Relaxed structures: Bi(0001) on LaOBr(001) (matlockite structure)

The metal film is strained to fit the substrate, and the learned potential PET-MAD placed it. DFT then relaxed the substrate's upper half and the film's two nearest planes, with the rest of the film rigid.

The substrate's slab alone (32 Br, 32 La and 32 O atoms), relaxed in r2SCAN+rVV10:
96
Lattice="-8.2869 0 0 -4.1434 -16.5737 0 0 0 36.7801" pbc="T T F"
Br -10.36 -12.432 5.5
Br -6.217 -12.432 5.5
Br -6.217 -8.289 5.5
Br -2.073 -8.289 5.5
Br -6.217 -4.145 5.5
Br -2.073 -4.145 5.5
Br -6.217 -0.002 5.5
Br -2.073 -0.002 5.5
La -8.289 -14.504 7.087
La -4.145 -14.504 7.087
La -8.289 -10.36 7.087
La -4.145 -10.36 7.087
La -8.289 -6.217 7.087
La -4.145 -6.217 7.087
La -8.289 -2.074 7.087
La -4.145 -2.074 7.087
O -10.361 -14.504 8.278
O -6.217 -14.504 8.278
O -8.289 -12.432 8.278
O -4.146 -12.432 8.278
O -10.361 -10.36 8.278
O -6.217 -10.36 8.278
O -8.289 -8.289 8.278
O -4.146 -8.289 8.278
O -6.217 -6.217 8.278
O -2.074 -6.217 8.278
O -8.289 -4.145 8.278
O -4.146 -4.145 8.278
O -6.217 -2.073 8.278
O -2.074 -2.073 8.278
O -4.146 -0.002 8.278
O -0.002 -0.002 8.278
La -10.36 -12.432 9.472
La -6.217 -12.432 9.472
La -6.217 -8.289 9.472
La -2.074 -8.289 9.472
La -6.217 -4.145 9.472
La -2.074 -4.145 9.472
La -6.217 -0.002 9.472
La -2.074 -0.002 9.472
Br -8.287 -14.502 10.97
Br -4.143 -14.502 10.97
Br -8.287 -10.359 10.97
Br -4.143 -10.359 10.97
Br -8.287 -6.215 10.97
Br -4.143 -6.215 10.97
Br -8.287 -2.072 10.97
Br -4.143 -2.072 10.97
Br -10.363 -12.432 13.079
Br -6.22 -12.431 13.081
Br -6.22 -8.288 13.081
Br -2.076 -8.287 13.079
Br -6.22 -4.145 13.082
Br -2.076 -4.143 13.08
Br -6.22 -0.002 13.081
Br -2.077 -0.001 13.082
La -8.296 -14.504 14.593
La -4.149 -14.504 14.593
La -8.296 -10.36 14.592
La -4.148 -10.36 14.592
La -8.296 -6.216 14.593
La -4.149 -6.216 14.593
La -8.294 -2.073 14.594
La -4.151 -2.073 14.594
O -10.366 -14.504 15.787
O -6.224 -14.503 15.791
O -8.293 -12.432 15.791
O -4.153 -12.432 15.787
O -10.365 -10.36 15.784
O -6.224 -10.36 15.791
O -8.293 -8.288 15.79
O -4.153 -8.288 15.787
O -6.224 -6.216 15.791
O -2.079 -6.216 15.786
O -8.294 -4.145 15.791
O -4.152 -4.145 15.789
O -6.223 -2.074 15.79
O -2.08 -2.072 15.789
O -4.151 -0.002 15.791
O -0.009 -0.001 15.79
La -10.367 -12.432 16.989
La -6.223 -12.432 16.978
La -6.223 -8.288 16.978
La -2.08 -8.289 16.989
La -6.223 -4.145 16.982
La -2.08 -4.146 16.987
La -6.223 -0.001 16.987
La -2.08 -0.002 16.983
Br -4.131 -10.359 18.55
Br -8.312 -14.507 18.566
Br -4.14 -14.495 18.553
Br -8.319 -10.36 18.567
Br -8.314 -6.213 18.567
Br -4.138 -6.223 18.553
Br -8.3 -2.066 18.56
Br -4.154 -2.081 18.559

The strained film alone (42 Bi atoms), relaxed in r2SCAN+rVV10:
42
Lattice="-8.2869 0 0 -4.1434 -16.5737 0 0 0 36.7801" pbc="T T F"
Bi -6.201 -15.174 21.722
Bi -10.361 -12.751 21.66
Bi -6.197 -10.405 21.74
Bi -2.075 -8.05 21.658
Bi -6.2 -5.635 21.726
Bi -2.068 -3.339 21.684
Bi -6.21 -0.891 21.689
Bi -11.721 -15.11 23.219
Bi -7.619 -12.788 23.207
Bi -3.422 -10.4 23.222
Bi -7.621 -8.021 23.207
Bi -3.432 -5.693 23.219
Bi -7.604 -3.265 23.213
Bi -3.457 -0.967 23.213
Bi -9.02 -15.131 25.517
Bi -4.876 -12.763 25.517
Bi -9.02 -10.395 25.517
Bi -4.876 -8.028 25.517
Bi -9.02 -5.66 25.517
Bi -4.876 -3.292 25.517
Bi -0.733 -0.925 25.517
Bi -6.257 -15.131 27.129
Bi -10.401 -12.763 27.129
Bi -6.257 -10.395 27.129
Bi -2.114 -8.028 27.129
Bi -6.257 -5.66 27.129
Bi -2.114 -3.292 27.129
Bi -6.257 -0.925 27.129
Bi -11.782 -15.131 29.528
Bi -7.638 -12.763 29.528
Bi -3.495 -10.395 29.528
Bi -7.638 -8.028 29.528
Bi -3.495 -5.66 29.528
Bi -7.638 -3.292 29.528
Bi -3.495 -0.925 29.528
Bi -9.02 -15.131 31.141
Bi -4.876 -12.763 31.141
Bi -9.02 -10.395 31.141
Bi -4.876 -8.028 31.141
Bi -9.02 -5.66 31.141
Bi -4.876 -3.292 31.141
Bi -0.733 -0.925 31.141

The substrate's slab alone (32 Br, 32 La and 32 O atoms), relaxed in r2SCAN+rVV10:
96
Lattice="-8.2869 0 0 -4.1434 -16.5737 0 0 0 36.7801" pbc="T T F"
Br -10.36 -12.432 5.5
Br -6.217 -12.432 5.5
Br -6.217 -8.289 5.5
Br -2.073 -8.289 5.5
Br -6.217 -4.145 5.5
Br -2.073 -4.145 5.5
Br -6.217 -0.002 5.5
Br -2.073 -0.002 5.5
La -8.289 -14.504 7.087
La -4.145 -14.504 7.087
La -8.289 -10.36 7.087
La -4.145 -10.36 7.087
La -8.289 -6.217 7.087
La -4.145 -6.217 7.087
La -8.289 -2.074 7.087
La -4.145 -2.074 7.087
O -10.361 -14.504 8.278
O -6.217 -14.504 8.278
O -8.289 -12.432 8.278
O -4.146 -12.432 8.278
O -10.361 -10.36 8.278
O -6.217 -10.36 8.278
O -8.289 -8.289 8.278
O -4.146 -8.289 8.278
O -6.217 -6.217 8.278
O -2.074 -6.217 8.278
O -8.289 -4.145 8.278
O -4.146 -4.145 8.278
O -6.217 -2.073 8.278
O -2.074 -2.073 8.278
O -4.146 -0.002 8.278
O -0.002 -0.002 8.278
La -10.36 -12.432 9.472
La -6.217 -12.432 9.472
La -6.217 -8.289 9.472
La -2.074 -8.289 9.472
La -6.217 -4.145 9.472
La -2.074 -4.145 9.472
La -6.217 -0.002 9.472
La -2.074 -0.002 9.472
Br -8.287 -14.502 10.97
Br -4.143 -14.502 10.97
Br -8.287 -10.359 10.97
Br -4.143 -10.359 10.97
Br -8.287 -6.215 10.97
Br -4.143 -6.215 10.97
Br -8.287 -2.072 10.97
Br -4.143 -2.072 10.97
Br -10.359 -12.43 13.006
Br -6.215 -12.43 13.006
Br -6.215 -8.287 13.006
Br -2.072 -8.287 13.006
Br -6.215 -4.143 13.006
Br -2.072 -4.143 13.006
Br -6.215 0 13.006
Br -2.072 0 13.006
La -8.289 -14.504 14.503
La -4.145 -14.504 14.503
La -8.289 -10.36 14.503
La -4.145 -10.36 14.503
La -8.289 -6.217 14.503
La -4.145 -6.217 14.503
La -8.289 -2.074 14.503
La -4.145 -2.074 14.503
O -10.361 -14.504 15.696
O -6.218 -14.504 15.696
O -8.289 -12.432 15.696
O -4.146 -12.432 15.696
O -10.361 -10.36 15.696
O -6.218 -10.36 15.696
O -8.289 -8.289 15.696
O -4.146 -8.289 15.696
O -6.218 -6.217 15.696
O -2.074 -6.217 15.696
O -8.289 -4.145 15.696
O -4.146 -4.145 15.696
O -6.218 -2.074 15.696
O -2.074 -2.074 15.696
O -4.146 -0.002 15.696
O -0.003 -0.002 15.696
La -10.361 -12.432 16.887
La -6.218 -12.432 16.887
La -6.218 -8.289 16.887
La -2.074 -8.289 16.887
La -6.218 -4.146 16.887
La -2.074 -4.146 16.887
La -6.218 -0.002 16.887
La -2.074 -0.002 16.887
Br -8.289 -14.504 18.474
Br -4.146 -14.504 18.474
Br -8.289 -10.361 18.474
Br -4.146 -10.361 18.474
Br -8.289 -6.217 18.474
Br -4.146 -6.217 18.474
Br -8.289 -2.074 18.474
Br -4.146 -2.074 18.474

The strained film alone (42 Bi atoms), relaxed in r2SCAN+rVV10:
42
Lattice="-8.2869 0 0 -4.1434 -16.5737 0 0 0 36.7801" pbc="T T F"
Bi -7.714 -15.123 20.902
Bi -3.57 -12.755 20.902
Bi -7.714 -10.388 20.902
Bi -3.57 -8.02 20.902
Bi -7.714 -5.652 20.902
Bi -3.57 -3.285 20.902
Bi -7.714 -0.917 20.902
Bi -4.952 -15.121 22.41
Bi -9.096 -12.753 22.41
Bi -4.952 -10.386 22.41
Bi -9.096 -8.018 22.41
Bi -4.952 -5.65 22.41
Bi -9.096 -3.283 22.41
Bi -4.952 -0.915 22.41
Bi -10.521 -15.128 24.723
Bi -6.378 -12.76 24.723
Bi -10.521 -10.392 24.723
Bi -6.378 -8.025 24.723
Bi -2.235 -5.657 24.723
Bi -6.378 -3.289 24.723
Bi -2.235 -0.922 24.723
Bi -7.759 -15.128 26.336
Bi -3.616 -12.76 26.336
Bi -7.759 -10.392 26.336
Bi -3.616 -8.025 26.336
Bi -7.759 -5.657 26.336
Bi -3.616 -3.289 26.336
Bi -7.759 -0.922 26.336
Bi -4.997 -15.128 28.734
Bi -9.14 -12.76 28.734
Bi -4.997 -10.392 28.734
Bi -9.14 -8.025 28.734
Bi -4.997 -5.657 28.734
Bi -0.853 -3.289 28.734
Bi -4.997 -0.922 28.734
Bi -10.521 -15.128 30.347
Bi -6.378 -12.76 30.347
Bi -10.521 -10.392 30.347
Bi -6.378 -8.025 30.347
Bi -2.235 -5.657 30.347
Bi -6.378 -3.289 30.347
Bi -2.235 -0.922 30.347
